Relaxed surfaces of VMnO3 (P-1)

Miller indices refer to the conventional cell with roughly a = 5.0 Å, b = 5.0 Å, c = 5.5 Å, alpha = 90.0°, beta = 116.7°, gamma = 119.0°. A slab's termination, or an adsorbate's site, needn't be the most stable one. Unless it was free, the lattice is the bulk crystal's, which may come from another functional.

A (001) slab with OH added as an adsorbate (1 H, 8 Mn, 25 O and 8 V atoms, net moment 1 μB), relaxed in r2SCAN with the first 12 atoms held:
42
Lattice="5.1292 0 0 -0.1457 8.684 0 0 0 23.1273" pbc="T T F"
Mn 4.972 4.315 6.547
Mn 2.335 8.657 6.549
O 3.443 1.59 6.896
O 0.873 2.713 6.924
O 3.083 4.23 6.875
O 0.805 5.932 6.897
O 3.364 7.054 6.925
O 0.445 8.572 6.875
V 5.073 1.448 7.785
V 2.434 5.79 7.785
V 2.546 2.861 8.112
V -0.093 7.203 8.113
O 1.639 1.565 9.037
O 4.13 5.909 9.045
O 4.479 0.127 9.083
O 4.229 2.775 9.053
O 1.847 4.472 9.083
O 1.593 7.116 9.051
Mn 2.618 0.011 9.986
Mn -0.009 4.351 9.968
Mn 0.025 1.478 10.681
Mn 2.499 5.85 10.658
O 3.261 1.367 11.532
O 0.913 3.096 11.542
O 0.64 5.722 11.543
O 3.492 4.276 11.566
O 3.379 7.446 11.568
O 0.866 8.579 11.564
V 2.598 2.986 12.456
V -0.056 7.307 12.472
V 2.74 0.092 12.927
V 0.046 4.351 12.858
O 4.278 3.038 13.637
O 4.302 0.013 13.7
O 1.948 1.499 13.664
O 1.694 4.204 13.721
O 4.516 5.957 13.726
O 1.654 7.453 13.667
Mn 2.632 5.828 14.159
Mn 0.141 1.563 14.58
O 0.247 1.482 16.413
H 1.086 1.459 16.878

A (001) slab with OH added as an adsorbate (1 H, 8 Mn, 25 O and 8 V atoms, net moment 1 μB), relaxed in r2SCAN with the first 12 atoms held:
42
Lattice="5.1292 0 0 -0.1457 8.684 0 0 0 23.1273" pbc="T T F"
Mn 4.972 4.315 6.547
Mn 2.335 8.657 6.549
O 3.443 1.59 6.896
O 0.873 2.713 6.924
O 3.083 4.23 6.875
O 0.805 5.932 6.897
O 3.364 7.054 6.925
O 0.445 8.572 6.875
V 5.073 1.448 7.785
V 2.434 5.79 7.785
V 2.546 2.861 8.112
V -0.093 7.203 8.113
O 1.642 1.562 9.035
O 4.131 5.906 9.044
O 4.475 0.127 9.082
O 4.23 2.774 9.053
O 1.841 4.472 9.083
O 1.594 7.117 9.051
Mn 2.617 0.008 9.986
Mn -0.012 4.349 9.971
Mn 0.022 1.476 10.679
Mn 2.495 5.848 10.656
O 3.259 1.361 11.53
O 0.908 3.09 11.543
O 0.64 5.719 11.543
O 3.485 4.274 11.567
O 3.373 7.437 11.574
O 0.858 8.577 11.563
V 2.594 2.982 12.456
V -0.059 7.305 12.472
V 2.74 0.093 12.928
V 0.041 4.345 12.859
O 4.274 3.034 13.639
O 4.3 0.014 13.7
O 1.939 1.495 13.666
O 1.689 4.199 13.719
O 4.509 5.955 13.722
O 1.654 7.453 13.67
Mn 2.627 5.824 14.158
Mn 0.14 1.564 14.591
O 0.214 1.512 16.428
H 1.039 1.517 16.917

A (001) slab with O added as an adsorbate (8 Mn, 25 O and 8 V atoms, net moment 2 μB), relaxed in r2SCAN with the first 12 atoms held:
41
Lattice="5.1292 0 0 -0.1457 8.684 0 0 0 23.1273" pbc="T T F"
Mn 4.972 4.315 6.547
Mn 2.335 8.657 6.549
O 3.443 1.59 6.896
O 0.873 2.713 6.924
O 3.083 4.23 6.875
O 0.805 5.932 6.897
O 3.364 7.054 6.925
O 0.445 8.572 6.875
V 5.073 1.448 7.785
V 2.434 5.79 7.785
V 2.546 2.861 8.112
V -0.093 7.203 8.113
O 1.633 1.569 9.033
O 4.13 5.905 9.043
O 1.592 7.113 9.047
O 4.476 0.128 9.084
O 4.231 2.777 9.052
O 1.85 4.471 9.084
Mn 2.613 0.004 9.952
Mn -0.01 4.363 9.979
Mn -0.009 1.503 10.671
Mn 2.526 5.803 10.68
O 3.23 1.369 11.514
O 0.883 3.128 11.529
O 0.656 5.732 11.54
O 0.866 8.591 11.527
O 3.52 4.247 11.619
O 3.408 7.403 11.586
V 2.529 2.941 12.522
V -0.022 7.342 12.461
V 2.694 0.054 12.825
V 0.059 4.375 12.866
O 4.365 0.01 13.642
O 4.311 2.941 13.649
O 1.865 1.599 13.675
O 4.522 5.878 13.709
O 1.62 7.458 13.665
O 1.675 4.258 13.752
Mn 2.637 5.875 14.16
Mn 0.088 1.514 14.401
O 5.101 1.322 15.969

A (001) slab with O added as an adsorbate (8 Mn, 25 O and 8 V atoms, net moment 2 μB), relaxed in r2SCAN with the first 12 atoms held:
41
Lattice="5.1292 0 0 -0.1457 8.684 0 0 0 23.1273" pbc="T T F"
Mn 4.972 4.315 6.547
Mn 2.335 8.657 6.549
O 3.443 1.59 6.896
O 0.873 2.713 6.924
O 3.083 4.23 6.875
O 0.805 5.932 6.897
O 3.364 7.054 6.925
O 0.445 8.572 6.875
V 5.073 1.448 7.785
V 2.434 5.79 7.785
V 2.546 2.861 8.112
V -0.093 7.203 8.113
O 1.635 1.563 9.031
O 4.228 2.776 9.049
O 4.134 5.9 9.043
O 1.593 7.113 9.049
O 4.475 0.125 9.086
O 1.845 4.471 9.086
Mn 2.613 0.006 9.953
Mn -0.015 4.352 9.977
Mn -0.003 1.49 10.681
Mn 2.511 5.812 10.675
O 3.235 1.363 11.51
O 0.867 3.118 11.529
O 0.863 8.58 11.547
O 3.482 4.264 11.624
O 0.639 5.719 11.553
O 3.399 7.407 11.581
V 2.536 2.935 12.514
V -0.05 7.324 12.489
V 2.659 0.048 12.822
V 0.038 4.379 12.853
O 4.352 0.029 13.663
O 1.859 1.589 13.65
O 4.279 2.957 13.658
O 1.64 4.224 13.749
O 4.497 5.922 13.719
O 1.634 7.441 13.68
Mn 2.614 5.824 14.164
Mn 0.062 1.512 14.392
O 0.319 1.528 15.95

A (001) slab with O2H added as an adsorbate (1 H, 8 Mn, 26 O and 8 V atoms, net moment 1 μB), relaxed in r2SCAN with the first 12 atoms held:
43
Lattice="5.1292 0 0 -0.1457 8.684 0 0 0 23.1273" pbc="T T F"
Mn 4.972 4.315 6.547
Mn 2.335 8.657 6.549
O 3.443 1.59 6.896
O 0.873 2.713 6.924
O 3.083 4.23 6.875
O 0.805 5.932 6.897
O 3.364 7.054 6.925
O 0.445 8.572 6.875
V 5.073 1.448 7.785
V 2.434 5.79 7.785
V 2.546 2.861 8.112
V -0.093 7.203 8.113
O 1.639 1.563 9.042
O 4.228 2.769 9.048
O 4.125 5.91 9.039
O 4.484 0.128 9.086
O 1.838 4.47 9.082
O 1.592 7.121 9.056
Mn 2.624 0.027 9.993
Mn -0.019 4.343 9.959
Mn 0.017 1.466 10.672
Mn 2.489 5.856 10.664
O 3.493 4.265 11.527
O 0.607 5.714 11.527
O 3.37 7.469 11.546
O 3.294 1.391 11.559
O 0.905 3.064 11.577
O 0.861 8.595 11.628
V 2.612 3.032 12.463
V -0.11 7.276 12.522
V 0.074 4.397 12.842
V 2.657 0.036 12.889
O 2.026 1.527 13.72
O 4.247 3.123 13.672
O 1.713 4.301 13.672
O 4.403 5.937 13.684
O 1.655 7.33 13.68
O 4.142 8.558 13.766
Mn 0.116 1.508 14.062
Mn 2.61 5.909 14.5
O 2.161 6.155 16.32
O 3.105 5.044 16.352
H 3.915 5.454 16.704

A (001) slab with O2H added as an adsorbate (1 H, 8 Mn, 26 O and 8 V atoms, net moment 1 μB), relaxed in r2SCAN with the first 12 atoms held:
43
Lattice="5.1292 0 0 -0.1457 8.684 0 0 0 23.1273" pbc="T T F"
Mn 4.972 4.315 6.547
Mn 2.335 8.657 6.549
O 3.443 1.59 6.896
O 0.873 2.713 6.924
O 3.083 4.23 6.875
O 0.805 5.932 6.897
O 3.364 7.054 6.925
O 0.445 8.572 6.875
V 5.073 1.448 7.785
V 2.434 5.79 7.785
V 2.546 2.861 8.112
V -0.093 7.203 8.113
O 1.633 1.568 9.033
O 4.132 5.905 9.042
O 4.481 0.127 9.084
O 4.228 2.778 9.052
O 1.849 4.471 9.085
O 1.592 7.11 9.052
Mn 2.617 0.007 9.953
Mn -0.013 4.359 9.982
Mn 0.001 1.495 10.678
Mn 2.508 5.824 10.671
O 3.239 1.377 11.508
O 0.866 3.113 11.548
O 0.878 8.595 11.542
O 3.469 4.276 11.634
O 0.647 5.722 11.558
O 3.413 7.411 11.575
V 2.521 2.94 12.523
V -0.03 7.353 12.484
V 2.695 0.066 12.822
V 0.009 4.385 12.866
O 4.372 0.033 13.654
O 1.935 1.593 13.693
O 4.259 2.995 13.671
O 4.52 5.93 13.728
O 1.645 7.466 13.684
O 1.63 4.213 13.756
Mn 2.616 5.822 14.062
Mn 0.059 1.562 14.468
O 0.381 2.286 16.152
O 0.768 0.9 16.32
H 1.739 0.953 16.277

A (001) slab with O2H added as an adsorbate (1 H, 8 Mn, 26 O and 8 V atoms, net moment 1 μB), relaxed in r2SCAN with the first 12 atoms held:
43
Lattice="5.1292 0 0 -0.1457 8.684 0 0 0 23.1273" pbc="T T F"
Mn 4.972 4.315 6.547
Mn 2.335 8.657 6.549
O 3.443 1.59 6.896
O 0.873 2.713 6.924
O 3.083 4.23 6.875
O 0.805 5.932 6.897
O 3.364 7.054 6.925
O 0.445 8.572 6.875
V 5.073 1.448 7.785
V 2.434 5.79 7.785
V 2.546 2.861 8.112
V -0.093 7.203 8.113
O 1.634 1.564 9.031
O 4.134 5.9 9.042
O 1.593 7.111 9.049
O 4.476 0.126 9.086
O 4.228 2.778 9.05
O 1.845 4.47 9.087
Mn 2.612 0.005 9.952
Mn -0.015 4.354 9.982
Mn -0.004 1.485 10.679
Mn 2.507 5.816 10.671
O 3.235 1.371 11.506
O 0.857 3.102 11.548
O 0.872 8.585 11.542
O 3.46 4.266 11.633
O 0.646 5.712 11.559
O 3.406 7.403 11.578
V 2.518 2.928 12.521
V -0.038 7.342 12.491
V 2.685 0.053 12.82
V 0.009 4.377 12.862
O 4.366 0.034 13.651
O 1.925 1.579 13.69
O 4.251 2.994 13.675
O 4.508 5.931 13.724
O 1.641 7.457 13.692
O 1.623 4.203 13.755
Mn 2.609 5.808 14.072
Mn 0.048 1.556 14.465
O 0.413 2.298 16.127
H 1.785 0.979 16.203
O 0.819 0.922 16.306

A (001) slab (8 Mn, 24 O and 8 V atoms), relaxed in r2SCAN with the first 12 atoms held:
40
Lattice="5.1292 0 0 -0.1457 8.684 0 0 0 23.1273" pbc="T T F"
Mn 4.972 4.315 6.547
Mn 2.335 8.657 6.549
O 3.443 1.59 6.896
O 0.873 2.713 6.924
O 3.083 4.23 6.875
O 0.805 5.932 6.897
O 3.364 7.054 6.925
O 0.445 8.572 6.875
V 5.073 1.448 7.785
V 2.434 5.79 7.785
V 2.546 2.861 8.112
V -0.093 7.203 8.113
O 1.638 1.563 9.039
O 4.13 5.904 9.04
O 4.479 0.127 9.088
O 4.23 2.775 9.051
O 1.842 4.469 9.088
O 1.592 7.117 9.051
Mn 2.619 0.007 9.977
Mn -0.018 4.349 9.978
Mn 0.013 1.483 10.663
Mn 2.505 5.825 10.661
O 3.281 1.36 11.549
O 0.897 3.056 11.586
O 3.487 4.269 11.6
O 0.644 5.703 11.55
O 3.387 7.399 11.587
O 0.848 8.61 11.6
V 2.579 2.972 12.523
V -0.058 7.313 12.525
V 2.69 0.041 12.855
V 0.052 4.384 12.856
O 4.254 3.117 13.712
O 1.68 4.241 13.742
O 1.614 7.46 13.713
O 4.174 8.583 13.743
O 2.043 1.604 13.762
O 4.533 5.945 13.764
Mn 0.154 1.515 14.09
Mn 2.644 5.857 14.092
